Relaxed structures: β-In0.5Ga1.5O3/β-Al0.75In0.25GaO3 on β-In0.25Ga1.75O3(010)

Each layer is strained to the substrate's lattice, and an alloy is one ordered cell. In a superlattice, the layers' middles were held while the interfaces relaxed.

A superlattice of the two layers (Al10Ga35In11O84), relaxed in r2SCAN:
140
Lattice="5.861 0 0 -2.866 12.1013 0 0 0 21.5836" pbc="T T T"
O 0.168 1.836 0.007
O 2.73 1.933 0.022
In -0.024 8.006 0.007
O 0.246 10.15 0.017
O 2.809 10.165 0.025
Al 1.338 1.798 1.503
O 1.489 3.796 1.488
O 4.394 4.013 1.471
Ga 0.056 4.977 1.501
Ga 2.99 7.295 1.536
Al 1.595 10.232 1.514
O -1.383 12.044 1.499
O 1.472 12.073 1.49
O 1.415 8.283 1.624
O -1.252 8.115 1.697
Ga 4.372 1.004 3.007
O 0.175 1.819 3.005
O 2.718 1.925 3.02
In 3.006 4.111 3.002
O 0.146 6.121 2.965
O 2.924 6.242 3.032
O 0.204 10.012 3.014
O 2.758 10.162 3.015
Ga -1.432 10.965 2.994
Al 0.026 8.061 3.053
Al 1.321 1.791 4.501
O 1.472 3.834 4.501
O 4.433 4.062 4.501
Ga 0.07 5.081 4.501
Ga 3.029 7.351 4.501
O -1.144 8.092 4.501
O 1.372 8.254 4.501
Al 1.567 10.178 4.501
O -1.389 12.014 4.501
O 1.445 12.029 4.501
Ga 4.359 0.994 6.002
O 0.169 1.799 6.002
O 2.714 1.934 6.002
In 3.005 4.142 6.002
O 0.162 6.154 6.002
O 2.961 6.293 6.002
Al 0.022 8.055 6.002
O 0.198 9.99 6.002
O 2.759 10.114 6.002
Ga -1.441 10.953 6.002
Al 1.332 1.79 7.489
O 1.478 3.843 7.508
O 4.435 4.083 7.507
Ga 0.08 5.088 7.518
Ga 3.028 7.33 7.513
O -1.145 8.077 7.48
O 1.374 8.251 7.504
Al 1.569 10.193 7.507
O -1.391 12.015 7.506
O 1.44 12.035 7.503
Ga 4.361 0.993 9.008
O 0.149 1.83 8.964
O 2.734 1.938 8.953
In 3.018 4.115 9.019
O 2.926 6.25 9.001
Al 0.022 8.067 8.957
O 0.199 10.011 8.996
O 2.747 10.175 9.007
Ga -1.437 10.962 9.017
O 0.143 6.133 9.054
O -1.247 8.116 10.333
O 1.415 8.293 10.413
Ga 1.302 1.811 10.537
O 1.507 3.859 10.549
Ga 0.05 5.011 10.534
Ga 2.99 7.301 10.503
Al 1.595 10.236 10.525
O -1.383 12 10.54
O 1.475 12.087 10.549
O 4.399 4.025 10.564
In -0.024 8.015 12.043
O 0.245 10.153 12.032
O 2.798 10.17 12.032
Ga 4.355 1.007 12.094
O 0.135 1.854 12.102
O 2.741 1.946 12.085
In 3 4.13 12.102
O 0.135 5.906 12.146
O 2.949 6.301 12.074
Ga -1.417 11.021 12.094
O 4.359 0.063 13.678
Ga 1.318 1.807 13.666
O 1.528 3.822 13.673
O 4.347 3.979 13.676
Ga 0.031 4.895 13.684
Ga 2.97 7.227 13.678
O -1.352 8.167 13.656
O 1.456 8.281 13.659
Ga 1.676 10.267 13.665
O -1.387 11.998 13.661
Ga 4.378 1.039 15.252
O 0.157 1.88 15.252
O 2.744 1.935 15.252
In 3 4.091 15.252
O 0.096 5.867 15.252
O 2.899 6.234 15.252
In -0.005 8.01 15.252
O 0.251 10.167 15.252
O 2.838 10.221 15.252
Ga -1.383 11.062 15.252
O 4.37 0.085 16.835
Ga 1.321 1.815 16.835
O 1.527 3.826 16.835
O 4.348 3.974 16.835
Ga 0.028 4.9 16.835
Ga 2.967 7.202 16.835
O -1.353 8.127 16.835
O 1.468 8.275 16.835
Ga 1.674 10.287 16.835
O -1.375 12.016 16.835
Ga 4.374 1.037 18.411
O 0.152 1.879 18.414
O 2.738 1.925 18.415
In 2.995 4.084 18.404
O 0.097 5.878 18.398
O 2.905 6.233 18.415
In -0.008 8.016 18.418
O 0.255 10.167 18.405
O 2.84 10.208 18.412
Ga -1.382 11.048 18.403
O 4.366 0.07 19.984
Ga 1.307 1.798 19.997
O 1.52 3.811 19.974
O 4.351 3.951 19.971
Ga 0.024 4.886 19.955
Ga 2.967 7.23 19.975
O -1.362 8.177 19.997
O 1.456 8.28 19.994
Ga 1.677 10.273 19.995
O -1.385 11.996 19.984
In 2.989 4.118 21.532
O 0.14 5.896 21.487
Ga 4.368 1.026 21.56
O 2.949 6.284 21.561
Ga -1.412 11.03 21.552
